Relaxed structures: In0.125Ga0.875Sb/Al0.3125Ga0.6875As0.375Sb0.625 on InAs(001)

Each layer is strained to the substrate's lattice, and an alloy is one quasirandom cell.

Bulk Al0.3125Ga0.6875As0.375Sb0.625, strained in its (001) plane (5 Al, 6 As, 11 Ga and 10 Sb atoms), relaxed in r2SCAN+rVV10:
32
Lattice="8.6069 0 0 0 8.6069 0 0 0 11.6409" pbc="T T T"
Ga 4.203 0.106 0.763
Ga 4.203 4.198 0.765
Ga 0.113 0.006 0.859
Ga 0.113 4.297 0.86
As 2.191 0.028 2.243
Sb 6.43 0.026 2.219
As 2.193 4.275 2.247
Sb 6.428 4.279 2.223
Al 2.261 6.458 3.545
Ga 2.177 2.147 3.633
Ga 6.334 6.459 3.679
Ga 6.448 2.149 3.76
As 4.287 2.145 5.043
As 0.028 2.153 5.021
Sb 0.011 6.454 5.037
As 4.268 6.461 5.035
Ga 4.29 0.002 6.383
Al 0.005 0.128 6.447
Al 4.292 4.303 6.351
Al 0.005 4.176 6.456
Sb 2.179 0.033 7.947
Sb 2.185 4.271 7.943
Sb 6.42 0.034 7.968
Sb 6.417 4.268 7.967
Ga 2.156 6.454 9.401
Al 2.275 2.154 9.528
Ga 6.451 6.453 9.471
Ga 6.328 2.152 9.572
Sb 0.021 2.151 10.97
As 4.265 2.153 10.986
Sb 0.042 6.456 10.969
Sb 4.264 6.455 10.966

A superlattice of the two layers (6 Al, 11 As, 38 Ga, 4 In and 37 Sb atoms), relaxed in r2SCAN:
96
Lattice="8.6069 0 0 0 8.6069 0 0 0 36.1611" pbc="T T T"
In 0.046 0.075 0.739
Ga 0.051 4.24 0.734
Ga 4.25 4.312 0.692
Ga 4.241 8.6 0.691
Sb 6.445 4.366 2.182
Sb 2.161 4.287 2.335
Sb 6.348 8.525 2.262
Sb 2.245 0.011 2.418
Ga 6.437 6.427 3.842
Ga 2.188 2.17 3.926
In 6.42 2.164 3.873
Ga 2.165 6.432 3.896
Sb 4.313 6.436 5.438
Sb 8.594 6.451 5.415
Sb 0.072 2.148 5.497
Sb 4.231 2.156 5.559
Ga 0.008 4.317 7.004
Ga 4.295 4.325 7.018
Ga 0.008 8.586 7.007
Ga 4.293 8.573 7.023
Sb 6.444 4.305 8.533
Sb 2.162 4.319 8.551
Sb 2.149 8.588 8.576
Sb 6.456 8.602 8.556
Ga 2.17 2.167 10.098
Ga 6.437 2.166 10.089
Ga 2.169 6.439 10.101
Ga 6.435 6.439 10.09
Sb 8.6 2.233 11.602
Sb 0.003 6.376 11.577
Sb 4.312 2.149 11.682
Sb 4.297 6.456 11.664
Ga 0.006 4.323 13.207
Ga 4.303 4.315 13.22
In 0.004 8.591 13.23
Ga 4.299 8.593 13.232
Sb 2.15 4.306 14.769
Sb 6.463 4.388 14.754
Sb 2.238 0 14.867
Sb 6.368 8.513 14.853
Ga 2.161 2.179 16.348
In 6.462 2.175 16.44
Ga 2.176 6.43 16.354
Ga 6.438 6.424 16.449
Sb 0.054 6.449 17.935
Sb 0.141 2.155 18.025
Sb 4.178 2.175 18.007
Sb 4.258 6.427 17.972
Ga 4.178 0.003 19.492
Ga 0.142 4.325 19.534
Ga 4.178 4.297 19.539
Ga 0.141 8.583 19.52
Sb 6.447 0.009 20.9
Sb 6.452 4.296 20.922
As 2.171 4.313 21.002
As 2.176 8.594 20.978
Ga 2.174 2.144 22.345
Al 2.242 6.46 22.32
Ga 6.453 2.146 22.445
Ga 6.366 6.463 22.405
As 0.024 2.152 23.74
As 4.295 2.146 23.751
Sb 0.008 6.456 23.81
As 4.286 6.46 23.76
Ga 4.297 0.004 25.111
Al 4.298 4.3 25.08
Al 0.004 0.139 25.189
Al 0.004 4.165 25.199
Sb 2.182 0.039 26.684
Sb 6.422 0.039 26.707
Sb 2.189 4.268 26.686
Sb 6.417 4.264 26.711
Ga 2.154 6.46 28.148
Ga 6.454 6.458 28.213
Ga 6.329 2.149 28.316
Al 2.272 2.151 28.28
Sb 0.015 2.15 29.731
As 4.269 2.143 29.726
Sb 0.038 6.461 29.729
Sb 4.269 6.466 29.712
Ga 4.208 4.194 31.128
Ga 4.213 0.113 31.174
Ga 0.107 0.01 31.279
Ga 0.105 4.299 31.267
As 2.216 4.274 32.614
Sb 6.402 4.28 32.623
As 2.197 0.044 32.654
Sb 6.427 0.036 32.671
Al 2.286 6.446 33.907
Ga 2.181 2.181 34.048
Ga 6.295 6.442 34.109
Ga 6.431 2.181 34.209
Sb 0.041 6.37 35.345
As 0.039 2.253 35.422
As 4.264 2.157 35.514
As 4.223 6.455 35.478
